Relaxed surfaces of WTi3 (Fm-3m)

Miller indices refer to the conventional cell with roughly a = 6.4 Å. A slab's termination, or an adsorbate's site, needn't be the most stable one. Unless it was free, the lattice is the bulk crystal's, which may come from another functional.

A (110) slab (15 Ti and 5 W atoms, net moment 12.4 μB), relaxed in r2SCAN with the first 4 atoms held:
20
Lattice="4.5382 0 0 0 6.4181 0 0 0 23.8165" pbc="T T F"
W 0 0 11.908
Ti 2.269 1.605 11.908
Ti 0 3.209 11.908
Ti 2.269 4.814 11.908
Ti 2.269 1.587 7.394
Ti 2.269 4.831 7.394
Ti 0 3.209 7.472
W 0 0 7.67
Ti 2.269 0 9.542
W 2.269 3.209 9.595
Ti 0 1.596 9.69
Ti 0 4.822 9.69
Ti 0 1.596 14.126
Ti 0 4.822 14.126
W 2.269 3.209 14.221
Ti 2.269 0 14.275
W 0 0 16.147
Ti 0 3.209 16.345
Ti 2.269 1.587 16.422
Ti 2.269 4.831 16.422

A (100) slab (12 Ti and 4 W atoms, net moment 6.5 μB), relaxed in r2SCAN with the first 8 atoms held:
16
Lattice="4.5382 0 0 0 4.5382 0 0 0 25.9716" pbc="T T F"
Ti 2.269 0 10.579
Ti 0 2.269 10.579
W 0 0 12.184
Ti 2.269 2.269 12.184
Ti 2.269 0 13.788
Ti 0 2.269 13.788
Ti 0 0 15.393
W 2.269 2.269 15.393
Ti 2.269 0 7.491
Ti 0 2.269 7.491
W 2.269 2.269 8.897
Ti 0 0 9.027
Ti 2.269 0 16.969
Ti 0 2.269 16.969
W 0 0 18.299
Ti 2.269 2.269 18.566

A (210) slab (48 Ti and 16 W atoms, net moment 32.9 μB), relaxed in r2SCAN with the first 20 atoms held:
64
Lattice="6.4181 0 0 0 14.3512 0 0 0 26.221" pbc="T T F"
Ti 1.605 3.588 11.675
Ti 4.814 3.588 11.675
Ti 1.605 10.763 11.675
Ti 4.814 10.763 11.675
W 0 1.435 12.393
Ti 3.209 1.435 12.393
Ti 0 8.611 12.393
W 3.209 8.611 12.393
Ti 1.605 6.458 13.11
Ti 4.814 6.458 13.11
Ti 1.605 13.634 13.11
Ti 4.814 13.634 13.11
Ti 0 4.305 13.828
W 3.209 4.305 13.828
W 0 11.481 13.828
Ti 3.209 11.481 13.828
Ti 1.605 2.153 14.546
Ti 4.814 2.153 14.546
Ti 1.605 9.328 14.546
Ti 4.814 9.328 14.546
Ti 1.582 2.161 7.589
Ti 4.836 2.161 7.589
Ti 3.209 0.025 8.14
Ti 0 7.605 8.188
W 0 0.113 8.326
W 3.209 7.177 8.484
Ti 1.576 5.111 8.768
Ti 4.842 5.111 8.768
Ti 1.587 12.2 8.815
Ti 4.831 12.2 8.815
Ti 3.209 9.949 9.41
W 3.209 2.875 9.478
Ti 0 2.885 9.587
W 0 10.117 9.654
Ti 1.612 0.712 10.266
Ti 4.806 0.712 10.266
Ti 1.598 7.882 10.302
Ti 4.82 7.882 10.302
Ti 3.209 5.747 10.839
W 0 5.689 10.888
Ti 0 12.875 10.892
W 3.209 12.895 10.916
W 3.209 0.052 15.333
W 0 7.197 15.305
Ti 3.209 7.217 15.329
Ti 0 14.344 15.382
Ti 1.611 12.21 15.919
Ti 4.807 12.21 15.919
Ti 1.597 5.029 15.955
Ti 4.821 5.029 15.955
Ti 3.209 2.856 16.634
W 3.209 9.974 16.567
W 0 2.865 16.743
Ti 0 10.143 16.811
Ti 1.622 7.891 17.406
Ti 4.796 7.891 17.406
Ti 1.633 0.629 17.453
Ti 4.785 0.629 17.453
W 0 12.915 17.737
W 3.209 5.628 17.895
Ti 3.209 12.487 18.032
Ti 0 5.715 18.081
Ti 1.627 3.579 18.632
Ti 4.791 3.579 18.632

A (111) slab (18 Ti and 6 W atoms, net moment 12 μB), relaxed in r2SCAN with the first 10 atoms held:
24
Lattice="4.5382 0 0 0 7.8605 0 0 0 25.8564" pbc="T T F"
Ti 2.269 1.31 11.075
Ti 0 5.24 11.075
Ti 0 0 12.002
Ti 2.269 3.93 12.002
W 0 2.62 12.928
W 2.269 6.55 12.928
Ti 2.269 1.31 13.855
Ti 0 5.24 13.855
Ti 0 0 14.781
Ti 2.269 3.93 14.781
Ti 0 2.788 7.714
Ti 2.269 1.178 8.402
Ti 0 5.455 8.377
W 2.269 3.905 9.165
W 0 0.091 9.404
Ti 2.269 6.499 10.142
Ti 0 2.671 10.194
Ti 0 2.569 15.662
Ti 2.269 6.602 15.714
W 0 5.149 16.452
W 2.269 1.336 16.691
Ti 2.269 4.062 17.454
Ti 0 7.646 17.479
Ti 0 2.452 18.143

A (331) slab (21 Ti and 7 W atoms, net moment 16 μB), relaxed in r2SCAN with the first 10 atoms held:
28
Lattice="4.5382 0 0 2.2691 9.8909 0 0 0 24.6787" pbc="T T F"
W 4.538 7.288 10.683
Ti 2.269 5.726 11.051
Ti 4.538 4.165 11.419
Ti 2.269 2.603 11.787
W 4.538 1.041 12.155
Ti 4.538 9.37 12.523
Ti 2.269 7.809 12.892
Ti 4.538 6.247 13.26
W 2.269 4.685 13.628
Ti 4.538 3.123 13.996
Ti 2.269 1.794 7.565
W 4.538 0.091 8.08
Ti 4.538 8.385 8.176
Ti 2.269 6.799 8.55
Ti 4.538 5.167 8.858
W 2.269 3.704 9.395
Ti 4.538 2.121 9.613
Ti 2.269 0.561 9.838
Ti 2.269 8.897 10.365
Ti 2.269 1.521 14.458
Ti 2.269 9.84 14.686
W 4.538 8.258 15.217
Ti 2.269 6.679 15.313
Ti 4.538 5.253 15.92
Ti 2.269 3.616 16.126
W 4.538 2.002 16.283
Ti 2.269 0.58 16.908
Ti 2.269 8.744 17.03

A (310) slab (33 Ti and 11 W atoms, net moment 20.1 μB), relaxed in r2SCAN with the first 12 atoms held:
44
Lattice="6.4181 0 0 0 10.1478 0 0 0 24.8878" pbc="T T F"
W 0 2.03 11.429
Ti 3.209 2.03 11.429
Ti 1.605 7.103 11.429
Ti 4.814 7.103 11.429
Ti 1.605 0 12.444
Ti 4.814 0 12.444
Ti 0 5.074 12.444
W 3.209 5.074 12.444
Ti 1.605 3.044 13.459
Ti 4.814 3.044 13.459
W 0 8.118 13.459
Ti 3.209 8.118 13.459
Ti 3.209 0.373 7.391
Ti 1.619 5.085 7.545
Ti 4.8 5.085 7.545
W 0 0.023 7.767
Ti 0 2.904 8.219
Ti 1.631 8.153 8.36
Ti 4.787 8.153 8.36
W 3.209 3.12 8.452
W 0 6.057 9.331
Ti 1.622 0.996 9.441
Ti 4.796 0.996 9.441
Ti 3.209 6.034 9.477
Ti 0 9.121 10.308
Ti 1.562 4.008 10.365
Ti 4.856 4.008 10.365
W 3.209 9.064 10.36
W 3.209 1.084 14.528
Ti 1.562 6.14 14.523
Ti 4.856 6.14 14.523
Ti 0 1.027 14.58
Ti 3.209 4.114 15.411
Ti 1.622 9.152 15.447
Ti 4.796 9.152 15.447
W 0 4.091 15.557
W 3.209 7.028 16.436
Ti 1.631 1.995 16.528
Ti 4.787 1.995 16.528
Ti 0 7.243 16.669
W 0 10.125 17.12
Ti 1.619 5.062 17.343
Ti 4.8 5.062 17.343
Ti 3.209 9.775 17.497
